Relaxed point defects in HoGaO3 (P63cm)

Each is one defect in a periodic cell, named by the atoms that it adds and removes. Nearby atoms may have rearranged, and its site needn't be the most stable one. Unless it was free, the lattice is the bulk crystal's, which may come from another functional.

Ga in place of one O atom (Ga19Ho18O53, charge +3), loosely relaxed in r2SCAN:
90
Lattice="9.0247 5.2104 0 0 10.4208 0 0 0 11.5968" pbc="T T T"
Ho 3.008 5.211 0.037
Ho 3.022 1.755 0.453
Ho 0.009 3.493 0.454
Ho 5.996 3.47 0.454
Ho 0.008 6.928 0.453
Ho 5.996 6.95 0.454
Ho 3.022 8.667 0.453
O 2.072 3.588 1.317
O 4.883 5.21 1.317
O 2.072 6.834 1.316
O 5.103 8.838 1.268
O 7.845 10.421 1.267
O 5.103 12.004 1.268
O 8.197 6.646 1.424
O 1.66 10.421 1.418
O 8.196 14.194 1.419
Ga 0.003 10.418 2.465
O 5.989 7.016 2.936
O 3.081 8.693 2.936
O 8.98 8.742 2.937
O 3.081 12.147 2.937
O 8.981 12.1 2.937
O 5.989 13.827 2.938
Ga 2.012 3.484 3.186
Ga 5.002 5.211 3.186
Ga 2.012 6.938 3.186
Ga 5.025 8.704 3.173
Ga 7.999 10.422 3.172
Ga 5.026 12.137 3.173
Ga 7.82 7.296 3.276
Ga 2.407 10.42 3.278
Ga 7.823 13.548 3.278
O 3.008 5.21 3.42
O 6.016 10.421 3.432
O 1.916 3.318 5.029
O 5.194 5.211 5.028
O 1.916 7.104 5.029
O 7.956 7.062 5.071
O 4.939 8.554 5.055
O 2.141 10.421 5.073
O 8.172 10.421 5.055
O 4.939 12.288 5.055
O 7.955 13.777 5.073
Ho 3.008 5.21 5.785
Ho 6.017 10.421 5.832
Ho 0.001 10.42 5.881
Ho 3.026 1.758 6.311
Ho 0.011 3.499 6.31
Ho 5.99 3.47 6.311
Ho 0.01 6.922 6.31
Ho 5.99 6.951 6.31
Ho 3.026 8.662 6.311
O 0.933 1.615 7.077
O 3.919 3.634 7.097
O 1.189 5.211 7.098
O 7.16 5.211 7.076
O 3.918 6.785 7.098
O 0.934 8.805 7.077
O 6.945 8.814 7.108
O 4.162 10.421 7.109
O 6.944 12.027 7.109
O 3.016 1.756 8.786
O 0.013 3.49 8.785
O 5.997 3.478 8.785
O 0.013 6.932 8.786
O 5.997 6.946 8.785
O 3.017 8.665 8.786
Ga 1.031 1.786 8.947
Ga 6.964 5.212 8.946
Ga 1.032 8.636 8.947
Ga 4.006 3.482 8.992
Ga 1.012 5.211 8.992
Ga 4.006 6.939 8.992
Ga 7.023 8.678 8.992
Ga 4.004 10.421 8.993
Ga 7.023 12.163 8.993
O 0.001 0.001 9.108
O 3.009 5.212 9.275
O 6.017 10.421 9.267
O 1.074 1.86 10.84
O 6.876 5.211 10.839
O 1.075 8.561 10.839
O 4.088 3.342 10.89
O 0.849 5.21 10.89
O 4.09 7.081 10.89
O 7.127 8.499 10.875
O 3.798 10.422 10.874
O 7.126 12.342 10.875
Ho -0.001 0 11.282
Ho 6.016 10.421 11.589

Ga in place of one O atom (Ga19Ho18O53, charge +5), loosely relaxed in r2SCAN:
90
Lattice="9.0247 5.2104 0 0 10.4208 0 0 0 11.5968" pbc="T T T"
Ho 0.059 10.373 0.017
Ho 5.968 10.396 0.041
Ho 6.026 13.893 0.404
Ho 5.975 6.936 0.525
Ho 0.037 6.982 0.51
Ho 3.047 12.122 0.459
Ho 3.013 8.674 0.552
O 1.762 3.584 1.338
O 4.808 5.123 1.317
O 5.156 12.037 1.289
O 8.074 14.082 1.296
O 2.102 6.756 1.389
O 5.111 8.821 1.373
O 1.851 10.454 1.364
O 8.317 7.194 1.591
O 8.17 10.048 1.614
Ga 0.135 3.45 2.339
O 5.976 6.828 2.92
O 8.973 12.264 2.94
O 2.997 8.692 3.016
O 3.143 12.202 2.972
O 6.038 13.888 3
Ga 2.541 3.496 3.085
Ga 5.065 5.152 3.229
Ga 2.001 6.993 3.225
Ga 4.985 8.687 3.219
Ga 2.008 10.409 3.215
Ga 5.063 12.202 3.207
Ga 7.986 13.906 3.214
Ga 7.775 6.537 3.313
Ga 7.814 10.856 3.31
O 5.977 10.517 3.44
O 8.988 15.543 3.472
O 3.134 5.137 3.562
O 0.914 3.379 3.993
O 7.873 7.059 5.046
O 5.237 5.225 5.116
O 1.915 7.053 5.056
O 4.984 8.547 5.05
O 2.165 10.487 5.052
O 8.136 10.474 5.05
O 4.909 12.327 5.101
O 7.931 13.734 5.106
Ho 6.001 10.444 5.848
Ho 3.098 5.311 5.921
Ho 0.003 10.399 5.873
Ho 3.006 8.691 6.233
Ho 8.949 8.694 6.157
Ho 6.024 6.941 6.341
Ho 9.016 12.177 6.325
Ho 6.029 13.9 6.329
Ho 3.098 12.059 6.384
O 0.953 1.71 7.014
O 1.164 5.111 7.015
O 3.878 3.598 7.087
O 3.918 6.859 7.103
O 0.973 8.837 7.095
O 6.998 8.839 7.087
O 4.179 10.366 7.122
O 7.2 5.215 7.156
O 6.926 12.012 7.151
O 0.043 6.96 8.728
O 5.979 6.963 8.77
O 3.018 8.676 8.829
O 3.046 12.098 8.764
Ga 1.059 1.642 8.894
O 6.006 3.48 8.887
Ga 1.068 5.286 8.889
Ga 6.912 8.689 8.949
O 0.004 3.467 8.956
Ga 4.008 3.472 8.993
Ga 7.027 5.223 9.028
Ga 4.017 6.986 9.027
Ga 1.037 8.667 9
Ga 4.008 10.375 9.033
Ga 7.03 12.142 9.022
O 3.035 5.251 9.205
O 0.041 10.392 9.224
O 5.984 10.405 9.266
O 1.182 1.743 10.792
O 0.899 5.364 10.79
O 4 3.346 10.878
O 6.939 5.309 10.918
O 4.103 7.08 10.931
O 1.085 8.538 10.917
O 6.967 8.514 10.85
O 3.872 10.398 10.93
O 7.168 12.182 10.914
Ho 0.03 3.475 11.202
Ho 3.026 5.25 11.588

Ga in place of one O atom (Ga19Ho18O53, charge -1), relaxed in r2SCAN:
90
Lattice="9.0247 5.2104 0 0 10.4208 0 0 0 11.5968" pbc="T T T"
Ho 3.01 5.21 0.044
Ho 6.043 6.948 0.482
Ho 3.008 8.701 0.473
Ho 9.011 8.66 0.481
Ho 3.005 12.135 0.471
Ho 9.011 12.166 0.471
Ho 6.037 13.885 0.471
O 8.135 6.75 1.122
O 1.817 10.418 1.106
O 8.117 14.052 1.102
O 2.071 3.585 1.328
O 4.885 5.209 1.328
O 2.073 6.832 1.326
O 5.109 8.842 1.265
O 7.84 10.417 1.266
O 5.107 11.996 1.265
Ga 9.01 5.239 2.878
O 5.979 7.036 2.977
O 3.095 8.699 2.972
O 8.964 8.761 2.972
O 3.103 12.144 2.966
O 8.967 12.088 2.966
O 5.982 13.804 2.964
Ga 1.987 3.437 3.2
Ga 5.06 5.208 3.2
Ga 1.984 6.984 3.197
Ga 5.014 8.694 3.181
Ga 8.009 10.426 3.18
Ga 5.022 12.144 3.178
Ga 2.201 10.428 3.322
Ga 7.923 13.729 3.317
O 3.009 5.208 3.44
Ga 7.911 7.143 3.361
O 6.016 10.419 3.444
O 1.911 3.316 5.061
O 5.197 5.213 5.062
O 1.914 7.106 5.059
O 4.936 8.552 5.091
O 8.177 10.423 5.086
O 4.936 12.293 5.084
O 2.258 10.422 5.226
O 7.895 13.675 5.223
O 7.888 7.181 5.252
Ho 3.008 5.211 5.774
Ho 9.022 5.216 5.803
Ho 6.017 10.422 5.805
Ho 5.998 6.967 6.341
Ho 3.028 8.682 6.327
Ho 9.018 8.711 6.341
Ho 9.018 12.14 6.327
Ho 3.029 12.163 6.329
Ho 6.003 13.88 6.327
O 0.92 1.592 7.095
O 3.907 3.656 7.113
O 1.215 5.215 7.116
O 7.187 5.21 7.095
O 3.901 6.766 7.116
O 0.917 8.833 7.092
O 6.917 8.865 7.135
O 4.212 10.423 7.129
O 6.919 11.985 7.129
O 3.027 1.748 8.754
O 0.002 3.495 8.755
O 5.999 3.465 8.753
O 0.002 6.928 8.753
O 6 6.958 8.754
O 3.027 8.675 8.752
Ga 1.021 1.764 8.958
Ga 4.007 3.483 8.998
Ga 1.014 5.211 9.001
Ga 6.988 5.21 8.957
Ga 4.006 6.939 9
Ga 1.021 8.655 8.954
Ga 7.015 8.693 8.991
Ga 4.024 10.421 8.987
Ga 7.014 12.147 8.987
O 0.002 10.419 9.172
O 3.009 5.212 9.278
O 6.018 10.418 9.257
O 1.114 1.929 10.796
O 6.796 5.211 10.795
O 1.122 8.483 10.793
O 7.102 8.541 10.842
O 3.858 10.419 10.836
O 7.097 12.287 10.835
O 4.083 3.347 10.869
O 0.857 5.202 10.872
O 4.091 7.071 10.871
Ho 0.006 10.409 11.425
Ho 6.019 10.417 11.59

Ga in place of one O atom (Ga19Ho18O53, charge -3), relaxed in r2SCAN:
90
Lattice="9.0247 5.2104 0 0 10.4208 0 0 0 11.5968" pbc="T T T"
Ho 3.01 5.227 0.038
Ho 6.018 10.42 0
Ho 0.026 6.971 0.448
Ho 3.014 1.819 0.5
Ho 8.99 8.714 0.473
Ho 6.005 6.925 0.604
Ho 3.014 8.724 0.58
Ho 6.042 13.842 0.617
O 1.989 3.693 1.179
O 8.134 6.824 1.232
O 1.796 10.462 1.181
O 7.865 10.504 1.235
O 8.2 14.032 1.225
O 2.067 6.831 1.268
O 5.099 8.871 1.267
O 5.077 11.899 1.292
O 4.819 5.187 1.383
Ga 1.373 0.802 2.896
O 6.125 7.13 2.92
O 6.214 13.824 2.901
O 3.717 2.927 2.955
O 0.031 6.977 2.992
O 3.16 8.447 3.006
O 8.872 8.843 2.959
Ga 1.846 3.258 3.154
Ga 4.685 4.557 3.18
Ga 2.016 6.919 3.22
Ga 7.957 7.095 3.179
Ga 5.107 8.664 3.21
Ga 8.039 10.512 3.198
Ga 4.66 11.72 3.25
Ga 8.024 13.89 3.168
O 8.623 5.261 3.424
O 2.767 5.217 3.478
O 6.168 10.327 3.482
Ga 2.917 10.136 4.154
O 5.129 5.107 4.965
O 1.92 3.274 5.142
O 7.99 7.126 5.105
O 5.02 8.44 5.135
O 8.235 10.454 5.142
O 5.042 12.289 5.148
O 8.022 13.725 5.102
O 1.95 7.11 5.154
Ho 0.012 10.407 5.722
Ho 2.99 5.172 5.751
Ho 6.019 10.385 5.797
Ho 6.052 6.874 6.228
Ho 6.058 13.863 6.242
Ho 0.02 3.466 6.297
Ho 0.033 6.956 6.308
Ho 3.098 12.176 6.338
Ho 3.113 8.559 6.459
O 0.984 1.521 7.074
O 3.968 3.613 7.11
O 1.215 5.209 7.127
O 7.26 5.181 7.068
O 4.003 6.667 7.139
O 6.924 8.773 7.12
O 1 8.889 7.101
O 6.956 11.991 7.126
O 4.198 10.393 7.175
O 0.017 3.455 8.729
O 6.035 3.486 8.74
O 3.043 1.77 8.764
O 6.047 6.896 8.764
O 0.026 6.977 8.75
O 3.069 8.611 8.796
Ga 1.027 1.737 8.956
Ga 4.055 3.483 9.008
Ga 1.028 5.208 8.977
Ga 7.015 5.192 8.99
Ga 4.073 6.899 9.038
Ga 7.024 8.649 8.988
Ga 1.036 8.682 8.976
Ga 4.04 10.418 9.028
Ga 7.032 12.166 8.989
O 9.006 5.213 9.222
O 3.047 5.19 9.281
O 6.053 10.415 9.256
O 1.094 1.908 10.805
O 0.831 5.235 10.806
O 7.081 8.503 10.842
O 1.131 8.566 10.822
O 7.094 12.333 10.842
O 4.139 3.332 10.884
O 6.808 5.181 10.878
O 4.121 7.095 10.903
O 3.824 10.446 10.858
Ho 9.001 5.228 11.53

Ga in place of one O atom (Ga19Ho18O53, charge +2, atomic moments summing to 0.8 μB), relaxed in r2SCAN:
90
Lattice="9.0247 5.2104 0 0 10.4208 0 0 0 11.5968" pbc="T T T"
Ho 3.009 5.211 0.04
Ho 5.99 3.471 0.463
Ho 0.012 6.923 0.463
Ho 6.021 6.952 0.458
Ho 3.012 8.689 0.457
Ho 9.022 8.676 0.464
Ho 3.004 12.151 0.464
O 8.197 6.679 1.236
O 1.687 10.439 1.243
O 2.07 3.584 1.328
O 4.885 5.212 1.321
O 2.072 6.836 1.32
O 5.104 8.839 1.257
O 7.851 10.406 1.268
O 5.088 12.001 1.269
O 8.208 14.218 1.487
Ga 0.034 0.061 2.461
O 5.98 7.022 2.94
O 3.093 8.689 2.94
O 8.965 12.066 2.943
O 5.969 13.796 2.944
O 8.95 8.678 2.958
O 3.041 12.089 2.959
Ga 1.997 3.458 3.194
Ga 5.009 5.219 3.189
Ga 2.016 6.947 3.189
Ga 5.025 8.701 3.173
Ga 7.994 10.367 3.173
Ga 4.983 12.106 3.173
Ga 7.837 7.139 3.333
Ga 2.264 10.355 3.328
Ga 7.803 13.512 3.262
O 3.007 5.209 3.422
O 6.012 10.411 3.43
O 1.92 3.326 5.04
O 5.198 5.221 5.032
O 1.922 7.113 5.032
O 7.976 13.815 5.038
O 4.938 8.553 5.069
O 8.174 10.426 5.057
O 4.942 12.291 5.056
O 7.932 7.117 5.176
O 2.196 10.427 5.171
Ho 3.013 5.219 5.782
Ho 6.018 10.423 5.819
Ho 0.016 0.028 5.877
Ho 3.042 1.759 6.314
Ho 0.003 3.514 6.316
Ho 6 3.476 6.294
Ho 0.011 6.934 6.294
Ho 5.997 6.964 6.327
Ho 3.033 8.675 6.326
O 0.947 1.638 7.082
O 3.936 3.654 7.096
O 1.197 5.236 7.097
O 7.166 5.202 7.081
O 3.915 6.781 7.111
O 0.923 8.807 7.081
O 6.932 8.843 7.126
O 4.192 10.424 7.125
O 6.951 12.038 7.094
O 3.034 1.766 8.769
O 0.014 3.51 8.77
O 5.999 3.466 8.772
O 0.003 6.929 8.773
O 6.003 6.944 8.781
O 3.013 8.67 8.781
Ga 1.043 1.804 8.937
Ga 6.964 5.203 8.946
Ga 1.025 8.632 8.947
Ga 4.013 3.484 8.994
Ga 1.012 5.217 8.995
Ga 4.006 6.938 8.999
Ga 7.025 8.689 8.993
Ga 4.014 10.428 8.993
Ga 7.025 12.167 8.99
O 0.006 0.01 9.098
O 3.005 5.205 9.278
O 6.031 10.446 9.269
O 1.096 1.895 10.798
O 6.858 5.184 10.825
O 1.062 8.531 10.826
O 4.095 3.347 10.891
O 0.851 5.22 10.891
O 4.087 7.078 10.885
O 7.116 8.521 10.858
O 3.822 10.423 10.858
O 7.133 12.354 10.884
Ho 0.011 0.018 11.283
Ho 6.019 10.424 11.595

Ga in place of one O atom (Ga19Ho18O53, charge +4, atomic moments summing to 0.7 μB), loosely relaxed in r2SCAN:
90
Lattice="9.0247 5.2104 0 0 10.4208 0 0 0 11.5968" pbc="T T T"
Ho 3.009 5.211 0.044
Ho 3.031 1.76 0.445
Ho 0.009 3.504 0.446
Ho 5.985 3.466 0.445
Ho 0.009 6.916 0.445
Ho 5.987 6.954 0.445
Ho 3.03 8.661 0.445
O 2.069 3.582 1.325
O 4.889 5.21 1.325
O 2.069 6.838 1.324
O 5.104 8.839 1.257
O 7.843 10.42 1.258
O 5.104 12.002 1.257
O 8.203 6.635 1.491
O 1.646 10.421 1.492
O 8.202 14.206 1.49
Ga 0 -0.001 2.386
O 5.98 7.032 2.935
O 3.101 8.694 2.935
O 8.968 8.757 2.936
O 3.101 12.144 2.936
O 8.968 12.082 2.936
O 5.981 13.806 2.936
Ga 2.016 3.491 3.188
Ga 4.992 5.209 3.188
Ga 2.016 6.927 3.188
Ga 5.031 8.712 3.165
Ga 7.987 10.42 3.167
Ga 5.031 12.126 3.166
Ga 7.777 7.369 3.286
Ga 2.493 10.419 3.286
Ga 7.779 13.472 3.286
O 3.008 5.209 3.414
O 6.016 10.419 3.425
O 1.918 3.322 5.021
O 5.19 5.211 5.021
O 7.995 6.992 5.035
O 1.918 7.1 5.021
O 4.943 8.561 5.05
O 2.057 10.42 5.035
O 7.997 13.85 5.035
O 8.163 10.421 5.051
O 4.943 12.28 5.05
Ho 3.009 5.21 5.783
Ho 6.017 10.42 5.837
Ho 0.001 0 6.024
Ho 3.029 1.763 6.292
Ho 0.013 3.504 6.292
Ho 5.985 3.47 6.292
Ho 0.013 6.918 6.292
Ho 5.984 6.951 6.292
Ho 3.028 8.657 6.291
O 0.955 1.653 7.094
O 3.922 3.628 7.089
O 1.182 5.211 7.089
O 7.118 5.211 7.094
O 3.922 6.793 7.09
O 0.955 8.769 7.094
O 6.954 8.798 7.098
O 4.143 10.421 7.098
O 6.954 12.044 7.099
O 3.023 1.765 8.794
O 0.017 3.5 8.794
O 5.988 3.477 8.794
O 0.018 6.924 8.794
O 5.988 6.948 8.795
O 3.023 8.66 8.794
Ga 1.048 1.814 8.959
Ga 4.006 3.485 8.99
Ga 1.015 5.212 8.99
Ga 6.932 5.212 8.959
Ga 4.007 6.939 8.99
Ga 1.048 8.609 8.959
Ga 7.026 8.676 8.988
Ga 4.001 10.422 8.987
Ga 7.026 12.168 8.988
O 0.001 0.002 9.078
O 3.009 5.213 9.273
O 6.017 10.423 9.255
O 1.07 1.853 10.852
O 4.085 3.347 10.898
O 0.856 5.21 10.898
O 6.886 5.211 10.852
O 4.086 7.076 10.898
O 7.132 8.491 10.873
O 1.07 8.568 10.852
O 3.787 10.422 10.873
O 7.131 12.352 10.874
Ho 0 0 11.253
Ho 6.017 10.421 11.584

Ga in place of one O atom (Ga19Ho18O53, charge -2, atomic moments summing to 0.7 μB), loosely relaxed in r2SCAN:
90
Lattice="9.0247 5.2104 0 0 10.4208 0 0 0 11.5968" pbc="T T T"
Ho 2.993 5.228 0.013
Ho 0.006 6.958 0.449
Ho 3.037 1.806 0.534
Ho 6.008 6.938 0.509
Ho 8.996 8.705 0.46
Ho 6.017 13.853 0.546
Ho 3.007 8.716 0.595
O 1.975 3.725 1.204
O 7.878 10.467 1.232
O 4.847 5.199 1.316
O 2.053 6.798 1.27
O 8.087 6.835 1.257
O 5.136 8.838 1.289
O 1.789 10.468 1.26
O 5.17 11.929 1.257
O 8.113 14.003 1.26
O 3.337 2.383 2.741
Ga 1.3 0.805 2.964
O 0.022 6.956 2.992
O 6.022 6.952 2.967
O 3.124 8.404 2.978
O 8.976 8.83 2.976
O 6.009 13.815 2.97
Ga 1.947 3.521 3.164
Ga 5.024 5.134 3.19
Ga 2.014 6.9 3.213
Ga 7.978 7.021 3.194
Ga 5.085 8.7 3.204
Ga 8.089 10.478 3.199
Ga 4.926 11.948 3.209
Ga 7.911 13.805 3.189
O 8.515 5.13 3.471
O 2.988 5.227 3.453
O 6.23 10.375 3.474
Ga 3.06 10.143 4.075
O 1.949 3.33 5.098
O 5.201 5.179 5.06
O 1.949 7.064 5.132
O 7.955 7.129 5.103
O 5.011 8.448 5.127
O 8.252 10.432 5.148
O 5.006 12.308 5.135
O 7.961 13.66 5.121
Ho 9.001 15.592 5.732
Ho 3.031 5.182 5.783
Ho 6.034 10.394 5.792
Ho 0.033 3.462 6.283
Ho 0.028 6.933 6.32
Ho 6.067 6.914 6.3
Ho 3.071 12.181 6.332
Ho 6.052 13.859 6.288
Ho 3.076 8.568 6.451
O 0.976 1.519 7.057
O 3.944 3.599 7.114
O 1.231 5.197 7.127
O 7.259 5.182 7.089
O 6.947 8.813 7.12
O 0.98 8.874 7.091
O 4.176 10.395 7.143
O 6.943 11.978 7.132
O 3.984 6.709 7.151
O 0.027 3.442 8.73
O 6.022 3.485 8.748
O 0.027 6.976 8.748
O 3.031 1.749 8.766
O 6.045 6.914 8.768
O 3.04 8.636 8.79
Ga 1.026 1.727 8.966
Ga 4.037 3.473 9.008
Ga 1.028 5.203 8.972
Ga 7.025 5.194 8.988
Ga 4.06 6.915 9.038
Ga 1.02 8.686 8.989
Ga 7.038 8.67 8.98
Ga 4.018 10.416 9.026
Ga 7.026 12.159 8.984
O 6.022 10.411 9.248
O 9.023 15.628 9.235
O 3.05 5.198 9.27
O 1.089 1.884 10.833
O 0.828 5.232 10.799
O 7.094 8.507 10.826
O 7.102 12.321 10.824
O 4.113 3.332 10.877
O 6.831 5.19 10.858
O 4.097 7.115 10.894
O 1.118 8.571 10.854
O 3.827 10.421 10.878
Ho 9.008 5.217 11.561
Ho 6.03 10.41 11.581
